Relaxed structures: K2CdF2I2

In K2CdF2I2, every I atom was replaced by Cl or Br. Each began in the structure of K2CdF2I2, and the atoms and the lattice relaxed within its symmetry.

K2CdF2I2 (P4/mmm), unstable to distortion according to a learned potential, relaxed in rev-vdW-DF2 (VASP):
{"group": "P4/mmm", "cell": {"a": 4.683, "c": 9.738}, "sites": [["Cd", "1b", 0, 0, 0.5], ["F", "2e", 0, 0.5, 0.5], ["I", "2g", 0, 0, 0.2053], ["K", "2h", 0.5, 0.5, 0.3193]]}

K2CdF2I2 (P4/mmm), unstable to distortion according to a learned potential, relaxed in LDA (SIESTA):
{"group": "P4/mmm", "cell": {"a": 4.515, "c": 9.343}, "sites": [["Cd", "1b", 0, 0, 0.5], ["F", "2e", 0, 0.5, 0.5], ["I", "2g", 0, 0, 0.1985], ["K", "2h", 0.5, 0.5, 0.3215]]}

K2CdF2Cl2 (P4/mmm), unstable to distortion according to a learned potential, relaxed in rev-vdW-DF2 (VASP):
{"group": "P4/mmm", "cell": {"a": 4.49, "c": 8.908}, "sites": [["Cd", "1b", 0, 0, 0.5], ["Cl", "2g", 0, 0, 0.2112], ["F", "2e", 0, 0.5, 0.5], ["K", "2h", 0.5, 0.5, 0.2835]]}

K2CdF2Cl2 (P4/mmm), unstable to distortion according to a learned potential, relaxed in LDA (SIESTA):
{"group": "P4/mmm", "cell": {"a": 4.351, "c": 8.317}, "sites": [["Cd", "1b", 0, 0, 0.5], ["Cl", "2g", 0, 0, 0.1981], ["F", "2e", 0, 0.5, 0.5], ["K", "2h", 0.5, 0.5, 0.2807]]}

K2CdF2Br2 (P4/mmm), unstable to distortion according to a learned potential, relaxed in rev-vdW-DF2 (VASP):
{"group": "P4/mmm", "cell": {"a": 4.566, "c": 9.199}, "sites": [["Br", "2g", 0, 0, 0.207], ["Cd", "1b", 0, 0, 0.5], ["F", "2e", 0, 0.5, 0.5], ["K", "2h", 0.5, 0.5, 0.2969]]}

K2CdF2Br2 (P4/mmm), unstable to distortion according to a learned potential, relaxed in LDA (SIESTA):
{"group": "P4/mmm", "cell": {"a": 4.417, "c": 8.699}, "sites": [["Br", "2g", 0, 0, 0.1973], ["Cd", "1b", 0, 0, 0.5], ["F", "2e", 0, 0.5, 0.5], ["K", "2h", 0.5, 0.5, 0.2971]]}

K2CdF2Br2 (P4/mmm), held on the lattice of K2CdF2I2, relaxed in r2SCAN+D3(BJ) (VASP):
{"group": "P4/mmm", "cell": {"a": 4.64, "c": 9.767}, "sites": [["Br", "2g", 0, 0, 0.2274], ["Cd", "1b", 0, 0, 0.5], ["F", "2e", 0, 0.5, 0.5], ["K", "2h", 0.5, 0.5, 0.3121]]}

K2CdF2Br2 (P4/mmm), held on the lattice of K2CdF2I2, relaxed in rev-vdW-DF2 (VASP):
{"group": "P4/mmm", "cell": {"a": 4.683, "c": 9.739}, "sites": [["Br", "2g", 0, 0, 0.2256], ["Cd", "1b", 0, 0, 0.5], ["F", "2e", 0, 0.5, 0.5], ["K", "2h", 0.5, 0.5, 0.3115]]}

K2CdF2Br2 (P4/mmm), held on the lattice of K2CdF2I2, relaxed in LDA (SIESTA):
{"group": "P4/mmm", "cell": {"a": 4.514, "c": 9.344}, "sites": [["Br", "2g", 0, 0, 0.2196], ["Cd", "1b", 0, 0, 0.5], ["F", "2e", 0, 0.5, 0.5], ["K", "2h", 0.5, 0.5, 0.314]]}
